Relaxed crystal structures

Hf3Ta2C4 (P-3m1), relaxed in r2SCAN:
{"group": "P-3m1", "cell": {"a": 3.223, "c": 12.936}, "sites": [["Hf", "1a", 0, 0, 0], ["C", "2d", "1/3", "2/3", 0.1048], ["Hf", "2d", "2/3", "1/3", 0.206], ["C", "2c", 0, 0, 0.3168], ["Ta", "2d", "1/3", "2/3", 0.407]]}

HfTaC (P3m1), relaxed in r2SCAN:
{"group": "P3m1", "cell": {"a": 3.176, "c": 5.119}, "sites": [["C", "1a", 0, 0, 0], ["Hf", "1b", "1/3", "2/3", 0.2633], ["Ta", "1c", "2/3", "1/3", 0.7637]]}

HfTaC (R-3m), relaxed in r2SCAN:
{"group": "R-3m", "cell": {"a": 3.177, "c": 30.741}, "sites": [["Hf", "6c", 0, 0, 0.2894], ["C", "6c", 0, 0, 0.4212], ["Ta", "6c", 0, 0, 0.126]]}

Hf4Ta2GaC5 (P63/mmc), relaxed in r2SCAN:
{"group": "P6_3/mmc", "cell": {"a": 3.23, "c": 34.779}, "sites": [["C", "2a", 0, 0, 0], ["Hf", "4f", "1/3", "2/3", 0.0387], ["C", "4f", "2/3", "1/3", 0.0777], ["Hf", "4e", 0, 0, 0.1154], ["C", "4f", "1/3", "2/3", 0.1564], ["Ta", "4f", "2/3", "1/3", 0.1893], ["Ga", "2b", 0, 0, 0.25]]}

Hf4Mo2GaC5 (P63/mmc), relaxed in r2SCAN:
{"group": "P6_3/mmc", "cell": {"a": 3.214, "c": 34.089}, "sites": [["C", "2a", 0, 0, 0], ["Hf", "4f", "1/3", "2/3", 0.0396], ["C", "4f", "2/3", "1/3", 0.0795], ["Hf", "4e", 0, 0, 0.1186], ["C", "4f", "1/3", "2/3", 0.1591], ["Mo", "4f", "2/3", "1/3", 0.1917], ["Ga", "2b", 0, 0, 0.25]]}

Hf4Ta2AlC5 (P63/mmc), relaxed in r2SCAN:
{"group": "P6_3/mmc", "cell": {"a": 3.223, "c": 35.078}, "sites": [["C", "2a", 0, 0, 0], ["Hf", "4f", "1/3", "2/3", 0.0384], ["C", "4f", "2/3", "1/3", 0.0771], ["Hf", "4e", 0, 0, 0.1146], ["C", "4f", "1/3", "2/3", 0.1552], ["Ta", "4f", "2/3", "1/3", 0.1881], ["Al", "2b", 0, 0, 0.25]]}

Hf4Ta2AlC5 (P-3m1), relaxed in r2SCAN:
{"group": "P-3m1", "cell": {"a": 3.224, "c": 35.498}, "sites": [["Ta", "2d", "1/3", "2/3", 0.0338], ["C", "2c", 0, 0, 0.0667], ["Hf", "2d", "2/3", "1/3", 0.1072], ["C", "2d", "1/3", "2/3", 0.144], ["Hf", "2c", 0, 0, 0.1826], ["C", "2d", "2/3", "1/3", 0.2202], ["Hf", "2d", "1/3", "2/3", 0.2582], ["C", "2c", 0, 0, 0.2965], ["Hf", "2d", "2/3", "1/3", 0.3332], ["C", "2d", "1/3", "2/3", 0.3739], ["Ta", "2c", 0, 0, 0.4055], ["Al", "2d", "2/3", "1/3", 0.4682]]}

Hf4Ta2AlC5 (P-62m), relaxed in r2SCAN:
{"group": "P-62m", "cell": {"a": 5.584, "c": 35.091}, "sites": [["Al", "3f", 0.3782, 0, 0], ["Hf", "2e", 0, 0, 0.06], ["Ta", "4h", "1/3", "2/3", 0.0648], ["C", "6i", 0.6621, 0, 0.0965], ["Hf", "6i", 0.3318, 0, 0.137], ["C", "2e", 0, 0, 0.1747], ["C", "4h", "1/3", "2/3", 0.1749], ["Hf", "6i", 0.6659, 0, 0.2128], ["C", "6i", 0.3271, 0, 0.2521], ["Ta", "2e", 0, 0, 0.2891], ["Hf", "4h", "1/3", "2/3", 0.2894], ["C", "6i", 0.6719, 0, 0.3269], ["Hf", "6i", 0.3335, 0, 0.3653], ["C", "2e", 0, 0, 0.4049], ["C", "4h", "1/3", "2/3", 0.4051], ["Ta", "6i", 0.6669, 0, 0.4383], ["Al", "3g", 0.3334, 0, 0.5]]}
